Relaxed structures from a DFT study of Mg on Al's site in Al7BN8 (Cm)

They can include metastable forms and reference structures, such as a clean host or a free molecule. Learned potentials proposed many of the starting structures, and made any amorphous part.

A periodic cell (Al41B6MgN48, charge -1), relaxed in r2SCAN:
96
Lattice="9.7657 0 0.0055 4.8829 -9.1373 0.0027 -0.0177 0 -10.5579" pbc="T T T"
Al 4.865 -3.044 -10.552
Al 4.989 -6.097 -10.531
N 12.868 -6.082 -10.542
N 8.012 -3.027 -10.536
Al 9.887 -3.049 -10.531
Al 5.007 -0.011 -10.538
Al 7.372 -4.535 -9.669
Al 2.499 -1.492 -9.66
N 5.357 -7.642 -9.631
Mg 7.385 -7.646 -9.632
N 10.368 -7.589 -9.628
Al 12.272 -7.583 -9.64
Al 2.48 -4.606 -9.648
N 10.368 -4.598 -9.632
N 5.486 -4.542 -9.637
N 5.507 -1.558 -9.628
Al 7.376 -1.551 -9.642
N 10.377 -1.502 -9.636
Al 4.941 -7.606 -7.858
Al 4.955 -4.588 -7.861
Al 9.831 -4.564 -7.857
Al 4.952 -1.518 -7.859
Al 9.852 -1.531 -7.856
Al 9.828 -7.643 -7.839
N 12.781 -7.486 -7.773
N 3.035 -4.704 -7.803
N 7.914 -4.454 -7.804
N 7.931 -1.65 -7.8
N 3.04 -1.41 -7.802
N 7.951 -7.77 -7.654
B 7.352 -9.104 -6.973
N 5.539 -6.095 -6.988
Al 7.385 -6.114 -6.965
N 10.582 -6.094 -7.007
B 12.209 -6.103 -6.992
Al 2.5 -3.051 -6.992
N 5.705 -3.053 -7.014
B 7.336 -3.053 -7.004
N 10.424 -3.052 -6.994
N 0.823 0 -7.006
N 5.549 -0.02 -6.981
Al 7.384 -0.007 -6.975
N 12.746 -6.098 -5.391
N 7.863 -3.045 -5.41
N 2.978 -0.021 -5.354
Al 4.879 -6.094 -5.275
Al 9.888 -6.096 -5.252
N 3.133 -3.054 -5.265
Al 9.761 -3.053 -5.28
Al 5.009 -3.046 -5.259
Al 0.135 -0.004 -5.256
Al 4.874 -0.008 -5.27
N 8.013 -6.08 -5.233
N 8.021 -0.003 -5.249
Al 12.263 -7.651 -4.358
N 5.499 -7.591 -4.356
Al 7.383 -7.583 -4.352
N 10.382 -7.644 -4.357
N 5.492 -4.592 -4.358
Al 7.372 -4.589 -4.369
Al 2.499 -4.542 -4.371
N 10.386 -4.546 -4.36
Al 2.491 -1.573 -4.361
N 10.374 -1.559 -4.356
N 5.502 -1.506 -4.353
Al 7.381 -1.494 -4.365
Al 4.971 -7.623 -2.574
Al 9.84 -7.606 -2.576
N 7.927 -4.658 -2.552
Al 4.962 -4.556 -2.576
Al 9.838 -4.579 -2.583
Al 4.953 -1.536 -2.574
Al 9.847 -1.513 -2.575
N 12.818 -7.74 -2.52
N 7.928 -7.487 -2.521
N 3.046 -4.447 -2.53
N 3.038 -1.674 -2.538
N 7.931 -1.395 -2.525
N 5.706 -6.084 -1.735
B 7.355 -6.06 -1.7
N 10.435 -6.092 -1.728
Al 12.27 -6.092 -1.708
B 2.461 -3.052 -1.724
N 10.594 -3.051 -1.733
N 5.549 -3.043 -1.71
Al 7.392 -3.037 -1.703
N 0.669 -0.003 -1.721
Al 2.515 -0.011 -1.706
N 5.721 -0.001 -1.744
B 7.341 -0.002 -1.72
N 7.894 -5.991 -0.207
N 2.985 -3.07 -0.126
N 7.859 -0.008 -0.134
Al 4.882 -9.135 0.001
Al 9.76 -6.091 -0.011
N 3.195 -0.097 -0.039

A periodic cell (Al41B6MgN48, charge +1), relaxed in r2SCAN:
96
Lattice="9.7657 0 0.0055 4.8829 -9.1373 0.0027 -0.0177 0 -10.5579" pbc="T T T"
Al 5.028 -6.1 -10.542
N 8.013 -3.097 -10.536
Al 9.899 -3.085 -10.522
Al 5.04 -0.009 -10.538
Al 9.86 -6.123 -10.412
N 10.571 -7.648 -9.674
Al 12.423 -7.615 -9.664
N 8.131 -6.135 -9.733
Al 7.356 -1.569 -9.655
Al 2.489 -1.54 -9.693
Mg 7.232 -7.846 -9.613
N 5.27 -7.684 -9.634
Al 2.533 -4.614 -9.639
N 5.513 -4.553 -9.641
N 10.452 -4.568 -9.587
N 5.481 -1.575 -9.623
N 10.374 -1.518 -9.641
Al 7.378 -4.476 -9.485
N 8.282 -6.839 -8.313
Al 9.994 -7.484 -7.949
Al 4.964 -4.556 -7.858
Al 9.792 -1.561 -7.88
Al 4.94 -1.474 -7.854
Al 4.938 -7.596 -7.836
N 3.08 -4.696 -7.795
Al 9.813 -4.554 -7.843
N 7.893 -1.564 -7.801
N 2.987 -1.409 -7.761
N 12.814 -7.466 -7.744
N 7.892 -4.205 -7.696
N 10.354 -9.054 -7.022
Al 12.22 -9.09 -6.978
N 5.57 -6.084 -7.003
B 12.249 -6.072 -6.965
N 10.674 -6.029 -6.981
Al 7.394 -5.882 -7.038
Al 2.478 -3.122 -6.973
N 5.673 -2.993 -7.001
B 7.327 -2.957 -6.972
N 10.413 -3.035 -6.976
N 0.844 -0.053 -6.993
B 2.293 -0.439 -6.789
N 12.757 -6.092 -5.367
N 7.847 -2.999 -5.364
N 2.943 -0.079 -5.441
Al 4.874 -6.09 -5.288
N 8.011 -6.104 -5.321
Al 9.896 -6.093 -5.275
N 3.108 -3.072 -5.25
Al 4.983 -3.039 -5.259
Al 9.742 -3.045 -5.266
Al 4.869 0 -5.297
N 12.852 -9.136 -5.245
Al 0.062 -0.019 -5.236
Al 7.339 -7.612 -4.483
N 5.477 -7.605 -4.381
N 10.339 -7.639 -4.353
Al 12.231 -7.641 -4.359
Al 2.469 -4.559 -4.361
N 5.492 -4.593 -4.37
Al 7.366 -4.582 -4.44
N 5.46 -1.49 -4.362
N 10.348 -4.554 -4.341
Al 2.465 -1.62 -4.328
N 10.362 -1.552 -4.346
Al 7.34 -1.485 -4.344
Al 4.914 -7.672 -2.602
Al 9.826 -7.609 -2.566
N 7.872 -7.474 -2.604
N 7.878 -4.776 -2.567
Al 9.827 -4.614 -2.564
Al 4.915 -4.548 -2.602
Al 4.937 -1.544 -2.577
Al 9.819 -1.542 -2.57
N 12.778 -7.75 -2.523
N 3.009 -4.466 -2.526
N 3.023 -1.683 -2.536
N 7.905 -1.44 -2.522
B 7.201 -6.127 -2.227
N 5.746 -6.116 -1.804
N 5.696 -0.016 -1.758
N 10.366 -6.107 -1.652
Al 12.232 -6.11 -1.685
B 2.449 -3.081 -1.716
N 5.531 -3.066 -1.725
Al 7.361 -3.084 -1.694
N 10.569 -3.073 -1.732
N 0.656 -0.019 -1.734
Al 2.493 -0.038 -1.714
B 7.32 -0.04 -1.717
N 7.866 -0.071 -0.174
N 2.997 -3.083 -0.137
N 3.212 -0.125 -0.054
N 12.946 -6.075 -0.008
Al 4.887 -3.058 -0.001
Al 9.732 -0.056 -0.024

A periodic cell (Al41B6MgN48, charge +3), relaxed in r2SCAN:
96
Lattice="9.7657 0 0.0055 4.8829 -9.1373 0.0027 -0.0177 0 -10.5579" pbc="T T T"
Al 10.016 -6.163 -10.474
N 8.011 -3.091 -10.534
Al 9.89 -3.065 -10.545
Mg 7.207 -7.849 -9.692
N 10.561 -7.687 -9.679
Al 12.42 -7.639 -9.682
Al 7.358 -1.555 -9.656
Al 2.486 -1.536 -9.682
N 5.281 -7.662 -9.641
Al 2.517 -4.613 -9.638
N 5.519 -4.585 -9.643
N 10.388 -4.584 -9.592
N 5.481 -1.596 -9.623
N 10.372 -1.517 -9.64
N 8.315 -6.072 -9.489
Al 7.344 -4.372 -9.439
N 8.356 -6.708 -8.339
Al 10.123 -7.549 -7.933
Al 4.938 -4.564 -7.858
Al 4.94 -1.496 -7.855
Al 9.796 -1.543 -7.88
Al 4.914 -7.606 -7.837
N 12.776 -7.472 -7.762
N 3.048 -4.705 -7.804
Al 9.828 -4.487 -7.81
N 7.895 -1.574 -7.802
N 2.99 -1.398 -7.762
N 7.905 -4.193 -7.673
N 10.365 -9.088 -7.013
Al 12.233 -9.12 -6.963
N 5.564 -6.097 -7.017
B 12.253 -6.07 -6.984
N 10.608 -6.021 -6.997
Al 7.355 -5.808 -6.953
Al 2.486 -3.106 -6.965
N 5.67 -3.014 -7.005
N 10.425 -3.002 -6.965
N 0.848 -0.035 -7.002
B 7.325 -2.943 -6.947
B 2.291 -0.443 -6.781
N 12.731 -6.093 -5.407
N 7.842 -2.998 -5.364
N 2.939 -0.08 -5.441
Al 4.862 -6.098 -5.287
N 8.002 -6.102 -5.296
Al 9.88 -6.095 -5.258
N 3.113 -3.073 -5.253
Al 4.984 -3.044 -5.255
Al 9.739 -3.033 -5.255
Al 4.862 -0.014 -5.29
Al 0.067 -0.019 -5.231
N 7.976 -0.004 -5.247
Al 7.331 -7.62 -4.474
N 5.472 -7.601 -4.382
N 10.335 -7.646 -4.369
Al 12.226 -7.649 -4.371
Al 2.461 -4.555 -4.373
N 5.488 -4.604 -4.376
Al 7.36 -4.57 -4.414
N 10.342 -4.553 -4.351
N 5.459 -1.497 -4.362
Al 2.465 -1.627 -4.323
Al 7.338 -1.483 -4.338
N 10.364 -1.548 -4.343
Al 4.913 -7.682 -2.608
Al 9.824 -7.628 -2.588
N 7.87 -7.474 -2.592
N 7.875 -4.779 -2.556
Al 9.823 -4.609 -2.577
Al 4.912 -4.548 -2.611
Al 4.938 -1.558 -2.583
Al 9.815 -1.542 -2.574
N 12.778 -7.757 -2.534
N 3.008 -4.47 -2.536
N 3.023 -1.697 -2.527
N 7.902 -1.438 -2.518
B 7.197 -6.127 -2.233
N 5.743 -6.122 -1.794
N 5.696 -0.024 -1.769
N 10.374 -6.118 -1.69
Al 12.245 -6.115 -1.728
B 2.44 -3.083 -1.734
N 5.527 -3.076 -1.721
Al 7.356 -3.081 -1.697
N 10.569 -3.079 -1.738
Al 2.491 -0.054 -1.729
N 0.658 -0.022 -1.732
B 7.321 -0.049 -1.735
N 7.869 -0.069 -0.175
N 2.978 -3.092 -0.121
N 3.219 -0.114 -0.053
Al 4.99 -6.097 -0.009
N 12.895 -6.08 -0.014
Al 4.88 -3.069 -0.008
Al 9.733 -0.061 -0.033
Al 5.068 -0.05 -0.003

A periodic cell (Al41B6MgN48, atomic moments summing to 0.7 μB), relaxed in r2SCAN:
96
Lattice="9.7657 0 0.0055 4.8829 -9.1373 0.0027 -0.0177 0 -10.5579" pbc="T T T"
Al 4.995 -6.099 -10.533
N 12.887 -6.079 -10.548
Al 9.878 -3.057 -10.535
Al 4.861 -3.05 -10.549
N 8.008 -3.013 -10.541
Al 5.01 -0.004 -10.544
Mg 7.35 -7.631 -9.722
N 10.426 -7.582 -9.672
Al 12.316 -7.587 -9.66
Al 2.476 -4.619 -9.651
Al 7.375 -4.52 -9.684
Al 2.476 -1.502 -9.667
Al 7.352 -1.548 -9.651
N 5.341 -7.657 -9.622
N 10.362 -4.603 -9.627
N 5.493 -4.548 -9.636
N 5.476 -1.555 -9.617
N 10.367 -1.509 -9.628
Al 4.95 -7.611 -7.85
Al 9.968 -7.558 -7.887
N 8.141 -7.298 -7.914
Al 4.956 -4.584 -7.867
Al 9.827 -4.552 -7.858
Al 9.795 -1.567 -7.875
N 12.791 -7.492 -7.766
N 3.048 -4.709 -7.806
N 7.907 -4.358 -7.807
N 7.897 -1.622 -7.8
Al 4.946 -1.507 -7.85
N 2.995 -1.42 -7.741
N 10.394 -9.118 -7.001
Al 12.244 -9.13 -6.972
N 5.541 -6.097 -6.984
B 12.23 -6.085 -6.973
N 10.636 -6.05 -6.992
Al 7.369 -5.948 -6.953
Al 2.482 -3.124 -6.966
N 5.688 -3.039 -7.013
B 7.327 -3.028 -7.013
N 10.414 -3.047 -6.983
N 0.839 -0.063 -6.978
B 2.304 -0.422 -6.776
N 12.753 -6.1 -5.378
N 7.849 -3.041 -5.406
N 2.949 -0.065 -5.42
Al 4.877 -6.096 -5.266
Al 9.893 -6.091 -5.254
N 3.125 -3.069 -5.251
Al 5.003 -3.058 -5.255
Al 9.745 -3.055 -5.268
Al 4.874 -0.013 -5.285
N 8.013 -6.088 -5.244
Al 0.09 -0.012 -5.216
N 7.996 -0.007 -5.25
N 10.358 -7.652 -4.369
Al 12.247 -7.651 -4.354
N 5.492 -7.601 -4.358
Al 7.363 -7.584 -4.366
Al 2.493 -4.558 -4.352
N 5.492 -4.597 -4.354
Al 7.37 -4.59 -4.361
N 10.381 -4.545 -4.355
N 5.479 -1.506 -4.361
Al 7.362 -1.501 -4.361
Al 2.478 -1.617 -4.318
N 10.37 -1.562 -4.343
Al 4.966 -7.626 -2.566
Al 9.829 -7.613 -2.579
N 7.918 -4.666 -2.554
Al 4.958 -4.559 -2.571
Al 9.83 -4.583 -2.579
Al 4.95 -1.536 -2.571
Al 9.83 -1.521 -2.561
N 12.811 -7.743 -2.525
N 7.922 -7.513 -2.543
N 3.042 -4.446 -2.52
N 3.036 -1.679 -2.523
N 7.918 -1.403 -2.53
N 5.718 -0.005 -1.751
N 5.711 -6.087 -1.739
N 10.438 -6.097 -1.745
Al 12.27 -6.098 -1.706
B 7.353 -6.043 -1.71
B 2.456 -3.067 -1.713
N 10.589 -3.055 -1.731
N 5.541 -3.044 -1.709
Al 7.383 -3.042 -1.704
N 0.666 -0.01 -1.717
Al 2.513 -0.019 -1.699
B 7.336 -0.01 -1.723
N 7.905 -5.974 -0.224
N 2.98 -3.074 -0.109
N 7.858 -0.02 -0.143
Al 9.769 -6.092 -0.028
N 3.195 -0.107 -0.025
Al 9.754 -0.012 0.002

A periodic cell (Al41B6MgN48, charge +2, atomic moments summing to 0.7 μB), relaxed in r2SCAN:
96
Lattice="9.7657 0 0.0055 4.8829 -9.1373 0.0027 -0.0177 0 -10.5579" pbc="T T T"
N 8.012 -3.102 -10.534
Al 9.897 -3.078 -10.534
Al 5.045 -0.031 -10.55
Al 9.931 -6.142 -10.438
N 10.561 -7.668 -9.675
Al 12.414 -7.628 -9.673
Al 7.359 -1.564 -9.656
Al 2.491 -1.55 -9.695
Mg 7.214 -7.9 -9.582
N 5.28 -7.674 -9.637
N 8.214 -6.125 -9.58
Al 2.523 -4.613 -9.642
N 5.515 -4.571 -9.644
N 10.427 -4.574 -9.594
N 5.483 -1.587 -9.625
N 10.376 -1.516 -9.644
Al 7.357 -4.431 -9.46
N 8.307 -6.776 -8.332
Al 10.056 -7.51 -7.938
Al 4.948 -4.559 -7.86
Al 4.943 -1.486 -7.856
Al 9.794 -1.55 -7.883
Al 4.912 -7.595 -7.838
N 12.789 -7.468 -7.754
N 3.064 -4.697 -7.802
Al 9.829 -4.519 -7.834
N 7.895 -1.568 -7.802
N 2.989 -1.397 -7.764
N 7.903 -4.202 -7.686
N 10.355 -9.068 -7.02
Al 12.224 -9.104 -6.972
N 5.565 -6.089 -7.011
B 12.242 -6.068 -6.97
N 10.646 -6.023 -6.99
Al 7.372 -5.843 -6.995
Al 2.483 -3.112 -6.971
N 5.674 -3.004 -7.005
B 7.329 -2.95 -6.96
N 10.42 -3.015 -6.974
N 0.849 -0.038 -7.002
B 2.292 -0.439 -6.783
N 12.747 -6.091 -5.383
N 7.847 -2.998 -5.365
N 2.942 -0.078 -5.441
Al 4.867 -6.091 -5.288
N 8.009 -6.103 -5.312
Al 9.893 -6.09 -5.27
N 3.112 -3.07 -5.253
Al 4.986 -3.042 -5.258
Al 9.743 -3.038 -5.263
Al 4.867 -0.007 -5.294
N 7.973 0.001 -5.251
Al 0.065 -0.017 -5.235
Al 7.335 -7.614 -4.48
N 5.475 -7.601 -4.383
N 10.335 -7.64 -4.362
Al 12.228 -7.643 -4.367
Al 2.466 -4.555 -4.368
N 5.493 -4.598 -4.373
Al 7.365 -4.575 -4.429
N 5.46 -1.493 -4.363
N 10.346 -4.552 -4.346
Al 2.465 -1.623 -4.325
Al 7.34 -1.482 -4.343
N 10.363 -1.548 -4.346
Al 4.913 -7.677 -2.607
Al 9.826 -7.617 -2.578
N 7.872 -7.472 -2.6
N 7.877 -4.778 -2.563
Al 9.826 -4.609 -2.57
Al 4.914 -4.547 -2.606
Al 4.938 -1.551 -2.58
Al 9.818 -1.542 -2.573
N 12.777 -7.752 -2.53
N 3.008 -4.47 -2.532
N 3.024 -1.685 -2.532
N 7.904 -1.438 -2.521
B 7.198 -6.126 -2.235
N 5.746 -6.118 -1.801
N 5.696 -0.019 -1.764
N 10.364 -6.112 -1.667
Al 12.235 -6.112 -1.704
B 2.448 -3.083 -1.724
N 5.533 -3.071 -1.725
Al 7.362 -3.083 -1.697
N 10.572 -3.075 -1.735
N 0.656 -0.019 -1.735
Al 2.491 -0.039 -1.719
B 7.321 -0.042 -1.727
N 7.867 -0.07 -0.175
N 2.994 -3.09 -0.136
N 3.214 -0.119 -0.051
Al 5.017 -6.102 0.002
N 12.922 -6.08 -0.011
Al 4.885 -3.066 -0.007
Al 9.732 -0.057 -0.03

A periodic cell (Al41B6MgN48, charge -1), relaxed in r2SCAN:
96
Lattice="9.7657 0 0.0055 4.8829 -9.1373 0.0027 -0.0177 0 -10.5579" pbc="T T T"
Al 5.006 -6.097 -10.541
N 12.887 -6.088 -10.534
Al 4.87 -3.042 -10.547
N 8.006 -3.045 -10.532
Al 9.884 -3.049 -10.526
N 3.132 -0.01 -10.54
Al 5.003 -0.001 -10.536
N 5.52 -7.645 -9.747
Al 7.359 -7.649 -9.65
N 10.355 -7.588 -9.646
Al 12.244 -7.573 -9.629
Al 2.489 -4.601 -9.643
N 10.372 -4.598 -9.635
N 5.483 -4.541 -9.637
Al 7.363 -4.537 -9.64
Al 2.484 -1.49 -9.642
N 5.499 -1.545 -9.636
Al 7.379 -1.55 -9.639
N 10.369 -1.502 -9.635
Al 9.837 -7.628 -7.854
Al 9.827 -4.559 -7.857
Al 4.955 -1.509 -7.858
N 7.911 -7.746 -7.796
Mg 4.958 -7.612 -7.849
N 12.669 -7.467 -7.79
N 3.027 -4.693 -7.807
Al 4.953 -4.578 -7.847
N 7.922 -4.429 -7.805
N 7.923 -1.637 -7.795
Al 9.849 -1.536 -7.843
N 3.052 -1.419 -7.808
Al 12.251 -9.116 -6.979
Al 7.376 -6.086 -6.973
N 10.551 -6.08 -7.002
B 12.187 -6.121 -7.016
Al 2.496 -3.054 -6.987
N 10.422 -3.064 -6.991
N 5.707 -3.025 -7.016
B 7.332 -3.039 -7.003
N 0.876 -0.107 -6.955
B 2.436 -0.031 -6.983
N 5.524 -0.006 -6.982
N 5.573 -5.996 -6.931
N 12.736 -6.093 -5.385
N 7.863 -3.049 -5.399
N 2.996 -0.006 -5.371
Al 4.878 -6.081 -5.274
Al 9.764 -3.051 -5.277
N 3.134 -3.046 -5.257
Al 5.015 -3.046 -5.261
Al 0.14 -0.013 -5.258
Al 4.882 -0.004 -5.267
N 8.021 -0.002 -5.255
N 8.026 -6.094 -5.24
Al 9.896 -6.093 -5.245
N 5.494 -7.591 -4.353
Al 7.375 -7.585 -4.364
Al 12.271 -7.647 -4.361
Al 7.37 -4.604 -4.367
Al 2.499 -4.54 -4.368
Al 2.493 -1.559 -4.362
N 5.505 -1.503 -4.351
Al 7.384 -1.492 -4.368
N 10.389 -7.643 -4.349
N 5.492 -4.579 -4.337
N 10.383 -4.543 -4.349
N 10.377 -1.566 -4.341
Al 4.967 -7.628 -2.574
Al 9.842 -7.603 -2.576
Al 9.844 -4.581 -2.575
Al 4.958 -4.548 -2.572
Al 4.963 -1.536 -2.577
Al 9.84 -1.524 -2.575
N 12.812 -7.743 -2.512
N 7.925 -7.488 -2.515
N 7.929 -4.689 -2.52
N 3.041 -4.44 -2.518
N 3.047 -1.655 -2.518
N 7.924 -1.4 -2.518
B 12.226 -9.136 -1.71
N 5.711 -6.079 -1.749
B 7.338 -6.086 -1.716
N 10.432 -6.093 -1.715
Al 12.272 -6.093 -1.698
N 10.594 -3.052 -1.724
B 2.46 -3.047 -1.715
N 5.548 -3.041 -1.704
Al 7.387 -3.046 -1.699
N 0.665 -0.017 -1.737
Al 2.502 -0.003 -1.702
N 5.711 0 -1.736
N 12.75 -9.136 -0.118
N 7.876 -6.08 -0.127
N 2.988 -3.045 -0.122
Al 4.893 -9.133 -0.01
Al 9.766 -6.091 0

A periodic cell (Al41B6MgN48, charge +1), relaxed in r2SCAN:
96
Lattice="9.7657 0 0.0055 4.8829 -9.1373 0.0027 -0.0177 0 -10.5579" pbc="T T T"
Al 9.948 -9.136 -10.531
Al 9.821 -6.101 -10.528
N 12.928 -6.14 -10.453
Al 4.86 -3.062 -10.548
N 8.028 -3.088 -10.541
N 5.632 -7.657 -9.869
Al 7.444 -7.652 -9.733
N 5.48 -1.561 -9.652
Al 7.343 -1.608 -9.688
Al 2.493 -1.468 -9.651
Al 12.426 -7.744 -9.629
N 10.502 -7.603 -9.583
Al 2.493 -4.627 -9.618
N 5.484 -4.558 -9.618
Al 7.382 -4.566 -9.648
N 10.394 -4.591 -9.617
N 10.376 -1.508 -9.643
Mg 5.265 -7.48 -7.999
Al 9.619 -1.582 -7.954
N 13.166 -8.172 -7.889
Al 9.818 -4.502 -7.867
Al 5.041 -1.52 -7.871
N 7.978 -7.755 -7.781
Al 9.969 -7.585 -7.827
Al 4.948 -4.563 -7.83
N 7.931 -4.488 -7.807
N 7.751 -1.864 -7.839
N 3.085 -1.306 -7.778
N 2.994 -4.643 -7.713
N 14.417 -9.066 -7.177
B 7.895 -9.104 -7.003
N 10.446 -9.132 -6.971
N 10.626 -5.998 -6.952
N 5.645 -3.053 -6.988
B 7.279 -3.112 -7.028
N 10.395 -2.964 -7.015
Al 2.466 -2.925 -6.955
Al 7.403 -6.059 -6.942
N 5.602 -5.958 -6.919
Al 7.407 -0.241 -6.905
B 12.095 -5.651 -6.731
N 7.916 -9.104 -5.467
N 12.712 -5.999 -5.375
N 7.83 -3.051 -5.391
Al 14.54 -9.077 -5.281
Al 4.875 -6.05 -5.282
Al 9.726 -3.002 -5.287
Al 9.855 -9.118 -5.225
N 8.018 -6.077 -5.229
Al 9.863 -6.045 -5.189
N 3.095 -3.006 -5.242
Al 4.971 -3.045 -5.238
N 7.821 -0.007 -5.127
N 5.458 -7.589 -4.409
Al 7.352 -7.569 -4.386
Al 7.349 -4.59 -4.353
Al 2.472 -1.506 -4.382
N 10.352 -1.464 -4.439
N 10.349 -7.587 -4.324
Al 12.206 -7.603 -4.315
N 5.469 -4.571 -4.329
Al 2.478 -4.459 -4.284
N 10.369 -4.486 -4.339
N 5.446 -1.513 -4.326
Al 7.314 -1.535 -4.299
Al 4.972 -7.624 -2.595
Al 9.836 -4.579 -2.556
Al 4.958 -4.547 -2.562
Al 9.84 -1.51 -2.624
N 12.824 -7.727 -2.507
Al 9.832 -7.597 -2.548
N 7.918 -7.498 -2.541
N 7.927 -4.707 -2.523
N 3.042 -4.44 -2.468
N 3.027 -1.649 -2.53
Al 4.937 -1.538 -2.549
N 7.928 -1.437 -2.518
N 5.731 -6.074 -1.774
N 10.598 -3.037 -1.752
N 0.678 -0.019 -1.779
N 10.608 -9.136 -1.741
B 7.359 -6.086 -1.744
N 10.452 -6.089 -1.697
Al 7.391 -3.068 -1.694
B 2.448 -3.047 -1.711
N 5.547 -3.044 -1.695
Al 2.508 -0.002 -1.713
B 7.363 -0.032 -1.729
Al 12.292 -6.114 -1.644
N 7.897 -0.079 -0.194
N 7.943 -6.091 -0.131
N 2.982 -3.054 -0.083
Al 0.04 -0.021 -0.057
Al 5.065 -6.1 -0.018
Al 9.921 -3.056 0.002
N 3.213 -0.019 -0.003

A periodic cell (Al41B6MgN48, charge +1, atomic moments summing to 1.3 μB), relaxed in r2SCAN:
96
Lattice="9.7657 0 0.0055 4.8829 -9.1373 0.0027 -0.0177 0 -10.5579" pbc="T T T"
Al 4.993 -0.007 -10.553
Al 5.016 -6.101 -10.544
N 12.894 -6.089 -10.537
Al 4.858 -3.051 -10.545
N 8.011 -3.063 -10.539
Al 9.887 -3.058 -10.538
N 3.134 -0.009 -10.546
N 5.546 -7.65 -9.754
Al 12.23 -7.641 -9.801
Al 7.381 -7.653 -9.669
N 10.36 -7.582 -9.67
Al 7.361 -1.568 -9.682
Al 2.479 -1.472 -9.651
Al 2.482 -4.615 -9.637
N 10.375 -4.603 -9.63
N 5.468 -4.544 -9.618
Al 7.356 -4.547 -9.648
N 5.488 -1.544 -9.647
N 10.368 -1.513 -9.632
N 12.742 -7.872 -8.052
Mg 4.955 -7.569 -7.888
Al 9.976 -7.607 -7.869
Al 9.815 -4.546 -7.874
Al 9.738 -1.631 -7.898
Al 5.024 -1.524 -7.87
N 7.998 -7.77 -7.77
Al 4.97 -4.576 -7.828
N 7.922 -4.478 -7.806
N 7.853 -1.77 -7.822
N 3.078 -1.319 -7.776
N 3.013 -4.649 -7.734
B 7.856 -9.104 -6.997
Al 7.378 -6.096 -6.96
N 10.645 -6.037 -6.976
B 7.321 -3.084 -7.009
N 10.428 -3.064 -6.995
Al 2.489 -2.953 -6.952
N 5.69 -3.043 -6.999
N 0.379 -0.138 -6.951
Al 7.396 -0.146 -6.973
N 5.548 -0.006 -6.971
N 5.576 -6.008 -6.931
B 12.116 -5.67 -6.768
N 7.907 -9.118 -5.447
N 12.732 -6.009 -5.398
N 7.861 -3.048 -5.399
Al 4.9 -6.063 -5.27
Al 9.759 -3.027 -5.273
Al 9.83 -9.13 -5.233
N 12.839 -9.135 -5.226
N 8.028 -6.084 -5.243
Al 9.879 -6.072 -5.212
N 3.134 -3.013 -5.244
Al 5.012 -3.045 -5.243
Al 0.057 -0.008 -5.171
N 5.49 -7.581 -4.355
Al 7.373 -7.565 -4.366
Al 12.25 -7.617 -4.359
Al 7.372 -4.593 -4.358
Al 2.499 -1.533 -4.355
N 10.384 -7.615 -4.346
N 5.493 -4.576 -4.33
Al 2.492 -4.468 -4.306
N 10.385 -4.521 -4.346
N 5.492 -1.502 -4.341
Al 7.366 -1.512 -4.343
N 10.392 -1.548 -4.332
Al 4.966 -7.615 -2.565
Al 9.842 -7.599 -2.567
Al 9.836 -4.575 -2.57
Al 4.966 -4.544 -2.561
Al 4.954 -1.538 -2.564
Al 9.845 -1.523 -2.563
N 12.815 -7.717 -2.536
N 7.927 -7.495 -2.53
N 7.926 -4.695 -2.521
N 3.049 -4.418 -2.496
N 3.044 -1.642 -2.517
N 7.928 -1.415 -2.529
Al 7.381 -9.132 -1.706
N 5.717 -6.073 -1.747
B 7.336 -6.079 -1.723
N 10.435 -6.084 -1.718
Al 12.275 -6.076 -1.708
Al 7.385 -3.056 -1.702
B 2.453 -3.041 -1.71
N 5.547 -3.038 -1.694
N 10.598 -3.05 -1.724
N 0.664 -0.009 -1.738
N 5.71 0 -1.748
B 7.345 -0.033 -1.743
N 7.875 -0.047 -0.201
N 7.875 -6.085 -0.123
N 2.981 -3.044 -0.085
Al 9.76 -6.08 -0.012
Al 0.019 -0.001 -0.016
